Relaxed surfaces of Zr2Se3 (C2/m)

Miller indices refer to the conventional cell with roughly a = 6.5 Å, b = 11.3 Å, c = 6.7 Å, beta = 109.2°. A slab's termination, or an adsorbate's site, needn't be the most stable one. Unless it was free, the lattice is the bulk crystal's, which may come from another functional.

A (10-1) slab with H added as an adsorbate (1 H, 18 Se and 12 Zr atoms), relaxed in RPBE with the first 20 atoms held:
31
Lattice="7.7576 0 0 0 11.3841 0 0 0 20.5615" pbc="T T F"
Se 0.101 3.903 5.779
Se 0.101 7.481 5.779
Se 3.966 3.754 6.131
Se 3.966 7.63 6.131
Se 3.696 0 6.249
Se 0.061 0 6.289
Zr 1.916 2.017 6.532
Zr 2.043 5.692 6.514
Zr 5.8 5.692 6.492
Zr 1.916 9.367 6.532
Zr 3.738 0 9.031
Zr 7.617 0 9.031
Se 5.729 1.933 8.962
Zr 3.738 3.735 9.031
Se 1.769 5.692 9.014
Se 5.707 5.692 9.048
Zr 3.738 7.65 9.031
Se 5.729 9.451 8.962
Se 1.747 1.933 9.1
Se 1.747 9.451 9.1
Zr 5.542 1.956 11.528
Zr 5.542 9.422 11.528
Zr 5.404 5.693 11.556
Se 3.721 11.382 11.804
Se 7.424 11.382 11.795
Se 3.498 3.742 11.91
Zr 1.588 5.687 11.863
Se 3.495 7.638 11.907
Se 7.3 3.868 12.286
Se 7.302 7.513 12.283
H 1.883 5.688 13.691

A (10-1) slab with H added as an adsorbate (1 H, 18 Se and 12 Zr atoms), relaxed in RPBE with the first 20 atoms held:
31
Lattice="7.7576 0 0 0 11.3841 0 0 0 20.5615" pbc="T T F"
Se 0.101 3.903 5.779
Se 0.101 7.481 5.779
Se 3.966 3.754 6.131
Se 3.966 7.63 6.131
Se 3.696 0 6.249
Se 0.061 0 6.289
Zr 1.916 2.017 6.532
Zr 2.043 5.692 6.514
Zr 5.8 5.692 6.492
Zr 1.916 9.367 6.532
Zr 3.738 0 9.031
Zr 7.617 0 9.031
Se 5.729 1.933 8.962
Zr 3.738 3.735 9.031
Se 1.769 5.692 9.014
Se 5.707 5.692 9.048
Zr 3.738 7.65 9.031
Se 5.729 9.451 8.962
Se 1.747 1.933 9.1
Se 1.747 9.451 9.1
H 3.584 3.218 10.897
Zr 5.418 9.541 11.548
Zr 5.38 2.114 11.576
Zr 2.425 4.811 11.563
Zr 5.674 5.841 11.689
Se 3.601 0.113 11.817
Se 7.271 0.119 11.796
Se 3.36 7.364 11.815
Se 7.631 3.943 12.01
Se 6.957 7.793 12.748
Se 4.32 4.052 13.306

A (10-1) slab with H added as an adsorbate (1 H, 18 Se and 12 Zr atoms), relaxed in RPBE with the first 20 atoms held:
31
Lattice="7.7576 0 0 0 11.3841 0 0 0 20.5615" pbc="T T F"
Se 0.101 3.903 5.779
Se 0.101 7.481 5.779
Se 3.966 3.754 6.131
Se 3.966 7.63 6.131
Se 3.696 0 6.249
Se 0.061 0 6.289
Zr 1.916 2.017 6.532
Zr 2.043 5.692 6.514
Zr 5.8 5.692 6.492
Zr 1.916 9.367 6.532
Zr 3.738 0 9.031
Zr 7.617 0 9.031
Se 5.729 1.933 8.962
Zr 3.738 3.735 9.031
Se 1.769 5.692 9.014
Se 5.707 5.692 9.048
Zr 3.738 7.65 9.031
Se 5.729 9.451 8.962
Se 1.747 1.933 9.1
Se 1.747 9.451 9.1
H 7.542 5.682 10.737
Zr 5.57 1.943 11.537
Zr 5.569 9.432 11.539
Zr 1.463 5.685 11.6
Zr 5.785 5.681 11.602
Se 3.757 11.38 11.83
Se 7.453 11.379 11.793
Se 3.633 3.86 11.916
Se 3.634 7.512 11.913
Se 7.395 3.76 12.616
Se 7.39 7.611 12.614

A (10-1) slab with OH added as an adsorbate (1 H, 1 O, 18 Se and 12 Zr atoms), relaxed in RPBE with the first 20 atoms held:
32
Lattice="7.7576 0 0 0 11.3841 0 0 0 20.5615" pbc="T T F"
Se 0.101 3.903 5.779
Se 0.101 7.481 5.779
Se 3.966 3.754 6.131
Se 3.966 7.63 6.131
Se 3.696 0 6.249
Se 0.061 0 6.289
Zr 1.916 2.017 6.532
Zr 2.043 5.692 6.514
Zr 5.8 5.692 6.492
Zr 1.916 9.367 6.532
Zr 3.738 0 9.031
Zr 7.617 0 9.031
Se 5.729 1.933 8.962
Zr 3.738 3.735 9.031
Se 1.769 5.692 9.014
Se 5.707 5.692 9.048
Zr 3.738 7.65 9.031
Se 5.729 9.451 8.962
Se 1.747 1.933 9.1
Se 1.747 9.451 9.1
Zr 5.494 1.921 11.517
Zr 5.313 5.689 11.543
Zr 5.497 9.463 11.517
Se 7.399 0 11.814
Se 3.661 11.381 11.813
Se 3.423 3.732 11.87
Se 3.424 7.648 11.866
Zr 1.506 5.69 12.198
Se 7.198 3.856 12.323
Se 7.2 7.523 12.327
O 1.737 5.695 14.106
H 1.189 5.791 14.896

A (10-1) slab with C added as an adsorbate (1 C, 18 Se and 12 Zr atoms), relaxed in RPBE with the first 20 atoms held:
31
Lattice="7.7576 0 0 0 11.3841 0 0 0 20.5615" pbc="T T F"
Se 0.101 3.903 5.779
Se 0.101 7.481 5.779
Se 3.966 3.754 6.131
Se 3.966 7.63 6.131
Se 3.696 0 6.249
Se 0.061 0 6.289
Zr 1.916 2.017 6.532
Zr 2.043 5.692 6.514
Zr 5.8 5.692 6.492
Zr 1.916 9.367 6.532
Zr 3.738 0 9.031
Zr 7.617 0 9.031
Se 5.729 1.933 8.962
Zr 3.738 3.735 9.031
Se 1.769 5.692 9.014
Se 5.707 5.692 9.048
Zr 3.738 7.65 9.031
Se 5.729 9.451 8.962
Se 1.747 1.933 9.1
Se 1.747 9.451 9.1
C 3.971 0 11.136
Zr 5.486 5.693 11.548
Zr 5.347 1.749 11.561
Zr 1.551 5.693 11.561
Zr 5.348 9.636 11.561
Se 7.423 0.001 11.774
Se 3.504 3.801 11.958
Se 3.503 7.585 11.959
Se 7.336 3.86 12.18
Se 7.336 7.526 12.179
Se 3.905 0 13.077

A (10-1) slab with C added as an adsorbate (1 C, 18 Se and 12 Zr atoms), relaxed in RPBE with the first 20 atoms held:
31
Lattice="7.7576 0 0 0 11.3841 0 0 0 20.5615" pbc="T T F"
Se 0.101 3.903 5.779
Se 0.101 7.481 5.779
Se 3.966 3.754 6.131
Se 3.966 7.63 6.131
Se 3.696 0 6.249
Se 0.061 0 6.289
Zr 1.916 2.017 6.532
Zr 2.043 5.692 6.514
Zr 5.8 5.692 6.492
Zr 1.916 9.367 6.532
Zr 3.738 0 9.031
Zr 7.617 0 9.031
Se 5.729 1.933 8.962
Zr 3.738 3.735 9.031
Se 1.769 5.692 9.014
Se 5.707 5.692 9.048
Zr 3.738 7.65 9.031
Se 5.729 9.451 8.962
Se 1.747 1.933 9.1
Se 1.747 9.451 9.1
C 3.977 3.991 11.296
Zr 5.418 2.091 11.547
Zr 2.201 5.162 11.525
Zr 5.514 9.483 11.555
Zr 5.553 5.62 11.688
Se 3.663 0.073 11.814
Se 7.35 0.067 11.784
Se 3.465 7.488 11.897
Se 7.542 3.84 12.122
Se 7.058 7.648 12.577
Se 4.035 3.88 13.314

A (10-1) slab with H added as an adsorbate (1 H, 18 Se and 12 Zr atoms), relaxed in r2SCAN with the first 20 atoms held:
31
Lattice="7.6537 0 0 0 11.3101 0 0 0 20.5133" pbc="T T F"
Se 0.098 3.86 5.836
Se 0.098 7.45 5.836
Se 3.928 3.737 6.135
Se 3.928 7.573 6.135
Se 0.084 0 6.29
Se 3.689 0 6.263
Zr 1.919 2.003 6.526
Zr 2.019 5.655 6.512
Zr 5.753 5.655 6.49
Zr 1.919 9.307 6.526
Se 5.7 1.922 8.935
Se 5.7 9.388 8.935
Zr 3.733 0 9.007
Zr 7.56 0 9.007
Zr 3.733 3.704 9.007
Se 1.788 5.655 8.991
Se 5.678 5.655 9.023
Zr 3.733 7.606 9.007
Se 1.766 1.922 9.078
Se 1.766 9.388 9.078
Zr 5.541 1.946 11.486
Zr 5.427 5.66 11.51
Zr 5.541 9.367 11.486
Se 3.727 0.002 11.743
Se 7.404 0.002 11.74
Zr 1.655 5.654 11.794
Se 3.536 3.726 11.859
Se 3.533 7.59 11.856
Se 7.307 3.832 12.167
Se 7.309 7.485 12.158
H 1.895 5.668 13.62

A (10-1) slab with H added as an adsorbate (1 H, 18 Se and 12 Zr atoms), relaxed in r2SCAN with the first 20 atoms held:
31
Lattice="7.6537 0 0 0 11.3101 0 0 0 20.5133" pbc="T T F"
Se 0.098 3.86 5.836
Se 0.098 7.45 5.836
Se 3.928 3.737 6.135
Se 3.928 7.573 6.135
Se 0.084 0 6.29
Se 3.689 0 6.263
Zr 1.919 2.003 6.526
Zr 2.019 5.655 6.512
Zr 5.753 5.655 6.49
Zr 1.919 9.307 6.526
Se 5.7 1.922 8.935
Se 5.7 9.388 8.935
Zr 3.733 0 9.007
Zr 7.56 0 9.007
Zr 3.733 3.704 9.007
Se 1.788 5.655 8.991
Se 5.678 5.655 9.023
Zr 3.733 7.606 9.007
Se 1.766 1.922 9.078
Se 1.766 9.388 9.078
Zr 5.636 1.994 11.494
Zr 5.636 9.313 11.495
Zr 1.916 5.654 11.646
Zr 5.166 5.654 11.571
Se 3.845 -0.001 11.729
Se 7.45 -0.001 11.738
Se 3.473 3.454 11.738
Se 3.473 7.855 11.738
Se 7.276 3.954 12.198
Se 7.277 7.354 12.196
H 3.484 5.655 12.823

A (10-1) slab with H added as an adsorbate (1 H, 18 Se and 12 Zr atoms), relaxed in r2SCAN with the first 20 atoms held:
31
Lattice="7.6537 0 0 0 11.3101 0 0 0 20.5133" pbc="T T F"
Se 0.098 3.86 5.836
Se 0.098 7.45 5.836
Se 3.928 3.737 6.135
Se 3.928 7.573 6.135
Se 0.084 0 6.29
Se 3.689 0 6.263
Zr 1.919 2.003 6.526
Zr 2.019 5.655 6.512
Zr 5.753 5.655 6.49
Zr 1.919 9.307 6.526
Se 5.7 1.922 8.935
Se 5.7 9.388 8.935
Zr 3.733 0 9.007
Zr 7.56 0 9.007
Zr 3.733 3.704 9.007
Se 1.788 5.655 8.991
Se 5.678 5.655 9.023
Zr 3.733 7.606 9.007
Se 1.766 1.922 9.078
Se 1.766 9.388 9.078
H 7.505 5.654 10.708
Zr 5.563 1.94 11.498
Zr 1.525 5.654 11.549
Zr 5.563 9.369 11.497
Zr 5.767 5.655 11.551
Se 7.423 0 11.738
Se 3.763 0 11.768
Se 3.648 3.839 11.862
Se 3.648 7.47 11.862
Se 7.378 3.729 12.514
Se 7.378 7.58 12.513

A (10-1) slab with N added as an adsorbate (1 N, 18 Se and 12 Zr atoms), relaxed in r2SCAN with the first 20 atoms held:
31
Lattice="7.6537 0 0 0 11.3101 0 0 0 20.5133" pbc="T T F"
Se 0.098 3.86 5.836
Se 0.098 7.45 5.836
Se 3.928 3.737 6.135
Se 3.928 7.573 6.135
Se 0.084 0 6.29
Se 3.689 0 6.263
Zr 1.919 2.003 6.526
Zr 2.019 5.655 6.512
Zr 5.753 5.655 6.49
Zr 1.919 9.307 6.526
Se 5.7 1.922 8.935
Se 5.7 9.388 8.935
Zr 3.733 0 9.007
Zr 7.56 0 9.007
Zr 3.733 3.704 9.007
Se 1.788 5.655 8.991
Se 5.678 5.655 9.023
Zr 3.733 7.606 9.007
Se 1.766 1.922 9.078
Se 1.766 9.388 9.078
N 7.06 0 11.109
Zr 5.818 1.762 11.525
Zr 1.893 5.656 11.496
Zr 5.634 5.657 11.503
Zr 5.818 9.551 11.525
Se 3.803 0.002 11.742
Se 3.763 3.724 11.905
Se 3.762 7.59 11.904
Se 7.525 3.829 12.102
Se 7.525 7.484 12.101
Se 7.311 0.002 12.986

A (10-1) slab with N added as an adsorbate (1 N, 18 Se and 12 Zr atoms), relaxed in r2SCAN with the first 20 atoms held:
31
Lattice="7.6537 0 0 0 11.3101 0 0 0 20.5133" pbc="T T F"
Se 0.098 3.86 5.836
Se 0.098 7.45 5.836
Se 3.928 3.737 6.135
Se 3.928 7.573 6.135
Se 0.084 0 6.29
Se 3.689 0 6.263
Zr 1.919 2.003 6.526
Zr 2.019 5.655 6.512
Zr 5.753 5.655 6.49
Zr 1.919 9.307 6.526
Se 5.7 1.922 8.935
Se 5.7 9.388 8.935
Zr 3.733 0 9.007
Zr 7.56 0 9.007
Zr 3.733 3.704 9.007
Se 1.788 5.655 8.991
Se 5.678 5.655 9.023
Zr 3.733 7.606 9.007
Se 1.766 1.922 9.078
Se 1.766 9.388 9.078
Zr 5.585 1.935 11.531
Zr 5.585 9.375 11.531
Se 3.415 3.792 11.666
Se 3.415 7.518 11.666
Se 3.779 0 11.782
Se 7.43 0 11.768
Zr 1.74 5.655 12.829
Se 6.984 3.85 12.863
Se 6.984 7.46 12.863
Zr 4.879 5.655 12.961
N 3.196 5.655 14.023

A (10-1) slab with N added as an adsorbate (1 N, 18 Se and 12 Zr atoms), relaxed in r2SCAN with the first 20 atoms held:
31
Lattice="7.6537 0 0 0 11.3101 0 0 0 20.5133" pbc="T T F"
Se 0.098 3.86 5.836
Se 0.098 7.45 5.836
Se 3.928 3.737 6.135
Se 3.928 7.573 6.135
Se 0.084 0 6.29
Se 3.689 0 6.263
Zr 1.919 2.003 6.526
Zr 2.019 5.655 6.512
Zr 5.753 5.655 6.49
Zr 1.919 9.307 6.526
Se 5.7 1.922 8.935
Se 5.7 9.388 8.935
Zr 3.733 0 9.007
Zr 7.56 0 9.007
Zr 3.733 3.704 9.007
Se 1.788 5.655 8.991
Se 5.678 5.655 9.023
Zr 3.733 7.606 9.007
Se 1.766 1.922 9.078
Se 1.766 9.388 9.078
N 4.131 3.915 11.172
Zr 5.356 2.134 11.447
Zr 5.567 9.406 11.526
Se 7.314 0.058 11.732
Zr 2.398 4.868 11.73
Se 3.451 7.376 11.67
Se 3.686 0.065 11.756
Se 7.456 3.723 12.159
Zr 5.401 5.416 12.2
Se 7.035 7.519 12.445
Se 3.69 4.873 14.042

A (10-1) slab (18 Se and 12 Zr atoms), relaxed in r2SCAN with the first 20 atoms held:
30
Lattice="7.6537 0 0 0 11.3101 0 0 0 20.5133" pbc="T T F"
Se 0.098 3.86 5.836
Se 0.098 7.45 5.836
Se 3.928 3.737 6.135
Se 3.928 7.573 6.135
Se 0.084 0 6.29
Se 3.689 0 6.263
Zr 1.919 2.003 6.526
Zr 2.019 5.655 6.512
Zr 5.753 5.655 6.49
Zr 1.919 9.307 6.526
Se 5.7 1.922 8.935
Se 5.7 9.388 8.935
Zr 3.733 0 9.007
Zr 7.56 0 9.007
Zr 3.733 3.704 9.007
Se 1.788 5.655 8.991
Se 5.678 5.655 9.023
Zr 3.733 7.606 9.007
Se 1.766 1.922 9.078
Se 1.766 9.388 9.078
Zr 5.547 1.995 11.488
Zr 1.711 5.656 11.524
Zr 5.444 5.657 11.499
Zr 5.546 9.319 11.487
Se 7.387 0.002 11.727
Se 3.768 0.002 11.751
Se 3.536 3.738 11.876
Se 3.536 7.576 11.876
Se 7.361 3.861 12.179
Se 7.362 7.453 12.178

A (131) slab (24 Se and 16 Zr atoms), relaxed in r2SCAN+rVV10 with the first 20 atoms held:
40
Lattice="8.4787 0 0 -3.4905 10.1034 0 0 0 23.1598" pbc="T T F"
Se 8.38 0.084 10.205
Zr 7.474 2.582 10.244
Se 1.627 3.371 10.238
Se 3.227 6.717 10.171
Zr 5.729 7.634 10.244
Zr 2.287 9.306 10.208
Se 4.843 1.794 10.25
Se 6.568 5.08 10.284
Zr 0.692 5.962 10.281
Se -0.248 8.551 10.318
Se 2.393 0.842 12.842
Zr 4.895 1.759 12.915
Zr 1.453 3.431 12.879
Se 4.055 4.313 12.876
Se 0.518 6.022 12.922
Zr 3.149 6.811 12.915
Se 5.781 7.599 12.909
Zr 8.337 0.087 12.952
Se 7.397 2.676 12.989
Se 2.244 9.309 12.955
Se 4.084 4.214 7.04
Se 2.488 0.931 7.169
Se 7.557 2.498 7.39
Se 0.626 5.966 7.423
Se 5.79 7.571 7.48
Se 2.294 9.313 7.454
Zr 1.546 3.434 7.739
Zr 6.563 5.007 7.744
Zr 4.996 1.777 7.75
Zr -0.229 8.562 7.762
Zr 2.374 0.83 15.398
Zr 4.06 4.386 15.415
Zr 0.599 5.959 15.421
Zr 5.627 7.616 15.409
Se 8.329 0.079 15.706
Se 4.833 1.821 15.68
Se 1.518 3.427 15.737
Se 3.066 6.895 15.77
Se -0.344 8.461 15.991
Se 6.539 5.178 16.12

A (10-1) slab (24 Se and 16 Zr atoms), relaxed in r2SCAN+rVV10 with the first 20 atoms held:
40
Lattice="7.6067 0 0 0 11.2579 0 0 0 23.1779" pbc="T T F"
Se 5.673 1.924 10.172
Se 1.755 5.629 10.237
Se 5.673 9.334 10.172
Zr 3.713 0 10.253
Zr 7.517 0 10.253
Se 1.754 1.924 10.334
Zr 3.713 3.701 10.253
Se 5.671 5.629 10.269
Zr 3.713 7.557 10.253
Se 1.754 9.334 10.334
Se 7.529 3.705 12.844
Se 7.529 7.553 12.844
Se 3.612 0 12.909
Se 7.528 0 12.941
Zr 5.57 1.928 12.925
Zr 1.766 5.629 12.925
Zr 5.57 5.629 12.925
Zr 5.57 9.33 12.925
Se 3.61 3.705 13.006
Se 3.61 7.553 13.006
Se 7.605 3.83 7.092
Se 7.605 7.428 7.092
Se 3.813 3.712 7.387
Se 3.813 7.546 7.387
Se 3.618 0 7.515
Se 7.597 0 7.538
Zr 1.904 5.629 7.743
Zr 5.618 5.629 7.737
Zr 1.812 1.976 7.779
Zr 1.812 9.282 7.779
Zr 3.665 0 15.441
Zr 7.379 0 15.435
Zr 7.471 3.653 15.399
Zr 7.471 7.605 15.399
Se 1.686 5.629 15.64
Se 5.665 5.629 15.663
Se 5.47 1.917 15.791
Se 5.47 9.341 15.791
Se 1.678 1.799 16.086
Se 1.678 9.459 16.086

A (001) slab (24 Se and 16 Zr atoms), relaxed in r2SCAN+rVV10 with the first 14 atoms held:
40
Lattice="6.5016 0 0 -0.0113 11.2677 0 0 0 27.4936" pbc="T T F"
Se 4.355 3.714 12.222
Se 1.098 9.348 12.222
Se 4.278 0.003 12.279
Se 1.107 1.928 12.279
Se 1.022 5.637 12.279
Se 4.352 7.562 12.279
Zr 3.247 5.631 13.747
Zr -0.01 11.265 13.747
Se 2.141 3.7 15.215
Se 5.472 5.625 15.215
Se 5.387 9.334 15.215
Se 2.216 11.259 15.215
Se 5.395 1.914 15.272
Se 2.139 7.548 15.272
Zr 4.352 3.758 8.117
Se 3.181 1.7 8.922
Se 0.225 3.743 8.891
Se 3.156 5.8 8.954
Se 6.478 7.522 9.021
Se 3.224 9.389 9.053
Se 6.48 11.258 9.058
Zr 5.396 1.94 10.546
Zr 5.381 5.581 10.533
Zr 2.179 0.026 10.645
Zr 2.212 3.739 10.589
Zr 2.156 7.503 10.634
Zr 5.391 9.377 10.59
Zr 1.07 5.602 16.849
Zr 1.036 1.889 16.904
Zr 4.355 3.688 16.948
Zr 4.348 7.519 16.904
Zr 1.081 9.393 16.86
Zr 4.37 0.047 16.96
Se 3.259 5.638 18.435
Se 0.014 7.506 18.441
Se 3.261 9.374 18.472
Se 0.081 11.096 18.54
Se 3.024 1.885 18.603
Se 0.068 3.928 18.572
Zr 5.398 1.869 19.376

A (010) slab (18 Se and 12 Zr atoms), relaxed in r2SCAN+rVV10:
30
Lattice="6.5073 0 0 2.1668 6.2468 0 0 0 30.113" pbc="T T F"
Se 2.057 1.476 7.447
Se 6.617 4.771 7.447
Zr 0 0 8.081
Zr 1.083 3.123 9.393
Zr 3.254 0 9.458
Se 5.263 1.768 9.503
Se 3.411 4.479 9.503
Zr 0 0 11.227
Se 2.188 1.661 11.356
Se 6.486 4.586 11.356
Zr 3.254 0 13.089
Se 5.457 1.638 13.144
Se 3.217 4.609 13.144
Zr 0 0 15.057
Se 2.14 1.582 15.057
Zr 4.337 3.123 15.057
Se 6.535 4.665 15.057
Zr 3.254 0 17.024
Se 5.457 1.638 16.969
Se 3.217 4.609 16.969
Se 2.188 1.661 18.757
Se 6.486 4.586 18.757
Zr 0 0 18.886
Se 5.263 1.768 20.61
Se 3.411 4.479 20.61
Zr 3.254 0 20.656
Zr 1.083 3.123 20.72
Zr 0 0 22.032
Se 2.057 1.476 22.666
Se 6.617 4.771 22.666

A (13-1) slab (24 Se and 16 Zr atoms), relaxed in r2SCAN+rVV10 with the first 14 atoms held:
40
Lattice="7.6067 0 0 -2.037 9.7948 0 0 0 27.4547" pbc="T T F"
Zr -0.18 6.619 12.15
Zr 3.713 0.031 12.234
Zr 1.766 3.325 12.192
Zr 5.57 3.325 12.192
Se 3.636 8.738 13.642
Se -0.077 2.153 13.719
Se 1.778 5.525 13.737
Se 5.468 5.498 13.718
Se -0.283 8.87 13.735
Se 3.61 2.286 13.813
Zr 5.57 1.198 15.221
Zr -0.18 4.404 15.305
Zr 1.676 7.698 15.263
Zr 5.48 7.698 15.263
Se 5.261 3.647 7.49
Se 5.585 7.685 7.573
Se 1.713 9.698 7.609
Zr 4.043 2.105 9.124
Zr 3.652 8.711 9.227
Zr 5.553 5.536 9.282
Zr -0.155 8.654 9.312
Se 1.825 1.189 10.503
Se -0.082 4.386 10.533
Se 3.593 4.418 10.583
Se 5.834 1.095 10.707
Se 1.824 7.505 10.657
Se 5.41 7.752 10.942
Se 1.836 3.272 16.513
Se 3.449 0.134 16.748
Se 5.422 3.518 16.798
Se -0.278 6.637 16.922
Se 3.653 6.606 16.872
Se 7.458 0.039 16.951
Zr -0.206 2.369 18.143
Zr 3.594 2.312 18.227
Zr 1.692 5.488 18.172
Zr 3.203 8.919 18.331
Se 5.532 1.326 19.846
Se 1.661 3.339 19.882
Se 1.985 7.377 19.965

A (110) slab (18 Se and 12 Zr atoms), relaxed in r2SCAN+rVV10 with the first 12 atoms held:
30
Lattice="6.5016 0 0 1.0843 6.5224 0 0 0 30.3131" pbc="T T F"
Se 2.135 5.341 12.021
Se 3.265 1.681 12.896
Zr 1.073 3.282 13.322
Se 5.383 4.882 13.748
Se 6.512 1.222 14.622
Zr 4.278 2.749 15.096
Se 2.212 4.328 15.592
Zr 6.489 5.733 16.02
Se 3.179 0.614 16.448
Zr 1.114 2.194 16.944
Se 5.381 3.721 17.417
Se 6.51 0.061 18.292
Se 6.404 3.895 7.32
Se 2.274 6.456 8.307
Zr 4.365 4.92 8.419
Se 3.239 2.792 9.158
Zr 1.065 4.366 9.62
Se 5.559 6.039 10.395
Zr 2.156 0.98 10.653
Se 6.426 2.274 11.014
Zr 4.345 3.809 11.505
Zr 4.316 1.653 18.841
Se 2.097 3.258 19.095
Se 4.265 6.032 19.973
Zr 1.011 1.121 20.527
Se 5.585 2.915 20.984
Zr 3.144 3.914 21.277
Zr 4.499 0.725 21.865
Se 1.147 5.633 22.135
Se 2.394 1.941 22.886

A (001) slab (12 Se and 8 Zr atoms), relaxed in r2SCAN+rVV10 with the first 10 atoms held:
20
Lattice="6.5073 0 0 3.2536 5.629 0 0 0 26.0256" pbc="T T F"
Zr 4.341 0 10.623
Zr 7.594 1.928 10.623
Zr 4.341 3.701 10.623
Se 2.218 0 12.222
Se 5.392 1.924 12.279
Se 8.646 3.705 12.279
Zr 0.003 0 13.747
Se 1.122 1.924 15.215
Se 4.376 3.705 15.215
Se 4.297 0 15.272
Zr 2.177 0 8.144
Se 3.365 2.026 8.94
Se 6.618 3.603 8.94
Se 6.345 0 9.002
Zr 2.168 0 16.903
Zr 5.435 1.885 16.905
Zr 2.181 3.744 16.905
Se 0.005 0 18.462
Se 3.267 1.873 18.477
Se 6.52 3.756 18.477

A (31-2) slab (36 Se and 24 Zr atoms), relaxed in r2SCAN+rVV10 with the first 22 atoms held:
60
Lattice="8.4787 0 0 -2.3153 13.3881 0 0 0 26.719" pbc="T T F"
Se 1.74 2.468 11.156
Se 1.761 7.684 11.531
Zr 1.839 10.428 11.63
Se 1.916 13.172 11.728
Se 4.253 5 12.103
Zr 4.296 7.741 12.292
Se 4.47 10.379 12.416
Zr 4.418 13.035 12.637
Se 6.681 2.303 12.858
Zr 6.856 4.941 12.983
Se 6.899 7.682 13.172
Se -1.559 12.898 13.547
Zr 0.834 2.254 13.645
Se 0.912 4.998 13.743
Se 0.933 10.214 14.119
Zr 0.976 12.955 14.308
Se 3.466 2.205 14.432
Zr 3.414 4.861 14.653
Se 3.361 7.517 14.874
Zr 3.536 10.155 14.998
Se 3.579 12.896 15.188
Se 5.915 4.724 15.563
Se -1.874 11.117 6.806
Se 0.232 2.586 7.631
Zr -1.87 13.379 7.979
Se 0.127 8.032 8.061
Se 2.829 5.247 8.354
Se 0.7 13.361 8.368
Zr 0.083 10.687 8.49
Zr 2.633 2.587 8.798
Se 5.263 2.651 9.048
Se 2.689 10.465 9.037
Zr 2.582 7.785 9.125
Se 5.163 7.946 9.587
Zr 5.163 5.233 9.773
Se 5.187 13.185 10.093
Zr 7.574 2.567 10.287
Se -0.653 5.148 10.345
Zr -0.9 7.721 10.588
Zr -0.631 13.117 10.849
Se -0.831 10.427 10.918
Zr 5.918 7.386 15.506
Se 6.192 10.196 15.661
Se -0.129 1.953 16.068
Se 0.112 7.404 16.34
Zr 0.005 4.664 16.409
Zr 0.358 10.198 16.707
Zr 2.509 2.016 16.789
Se 0.085 12.771 16.998
Se 2.549 4.634 17.232
Zr 2.777 12.62 17.554
Se 2.748 9.938 17.71
Se 5.011 7.397 18.13
Zr 5.307 10.166 18.062
Se 4.731 1.863 18.282
Zr 7.265 2.024 18.359
Zr -1.019 7.124 18.611
Se 5.195 12.767 18.808
Se 7.683 4.534 19.059
Se -0.73 9.676 19.249

A (130) slab (48 Se and 32 Zr atoms), relaxed in r2SCAN+rVV10 with the first 26 atoms held:
80
Lattice="11.2677 0 0 3.754 12.6797 0 0 0 27.8123" pbc="T T F"
Zr 1.862 1.673 12.348
Zr 5.644 1.665 12.305
Zr 9.425 1.658 12.261
Zr 3.739 8.013 12.348
Zr 7.521 8.005 12.305
Zr 11.302 7.997 12.261
Se 7.483 3.421 13.077
Se 3.772 3.491 13.146
Se 11.331 3.477 13.066
Se 5.649 9.831 13.146
Se 9.36 9.761 13.077
Se 13.208 9.817 13.066
Zr 9.401 5.113 13.906
Zr 11.278 11.452 13.906
Se 1.885 0.394 14.666
Se 5.594 0.408 14.747
Se 9.442 0.464 14.736
Se 3.762 6.734 14.666
Se 7.471 6.748 14.747
Se 11.319 6.804 14.736
Zr 3.795 2.213 15.464
Zr 11.281 2.22 15.508
Zr 5.672 8.552 15.464
Zr 13.158 8.56 15.508
Zr 7.499 2.228 15.551
Zr 9.376 8.568 15.551
Se 11.3 7.779 7.235
Zr 11.257 10.374 7.888
Se 9.357 12.175 7.926
Se 7.669 6.14 7.996
Se 13.149 12.15 8.009
Se 5.671 12.068 8.155
Se 3.601 5.848 8.271
Zr 5.689 7.193 9.212
Zr 7.467 0.953 9.274
Zr 9.447 7.624 9.258
Zr 13.064 7.6 9.317
Zr 3.72 0.912 9.391
Zr 11.353 0.85 9.396
Se 9.406 2.704 9.749
Se 5.668 2.83 9.723
Se 1.818 2.803 9.773
Se 3.836 9.177 9.775
Se 7.45 9.227 9.803
Se 11.262 9.535 10.193
Zr 3.746 4.41 10.642
Zr 5.627 11.072 10.696
Se 9.41 6.183 11.424
Se 1.836 6.155 11.539
Se 11.27 12.519 11.524
Se 5.672 6.145 11.577
Se 14.927 12.438 11.745
Se 7.606 12.481 11.726
Se 1.805 4.084 16.087
Se 5.751 4.127 16.067
Se 3.738 10.42 16.235
Se 9.409 4.046 16.289
Se 7.575 10.41 16.274
Se 11.269 10.382 16.389
Zr 3.783 5.493 17.117
Zr 5.665 12.155 17.171
Se 9.416 7.03 17.62
Se 3.838 1.082 18.04
Se 13.229 7.338 18.009
Se 5.575 7.388 18.037
Se 11.256 1.056 18.089
Se 7.519 1.182 18.063
Zr 1.937 2.973 18.421
Zr 5.571 3.035 18.416
Zr 9.458 2.933 18.538
Zr 7.615 8.965 18.496
Zr 11.231 8.941 18.554
Zr 3.721 9.372 18.6
Se 5.809 10.717 19.541
Se 3.74 4.497 19.658
Se 7.529 4.415 19.803
Se 13.009 10.425 19.816
Se 11.321 4.39 19.886
Zr 9.422 6.191 19.925
Se 9.378 8.786 20.578
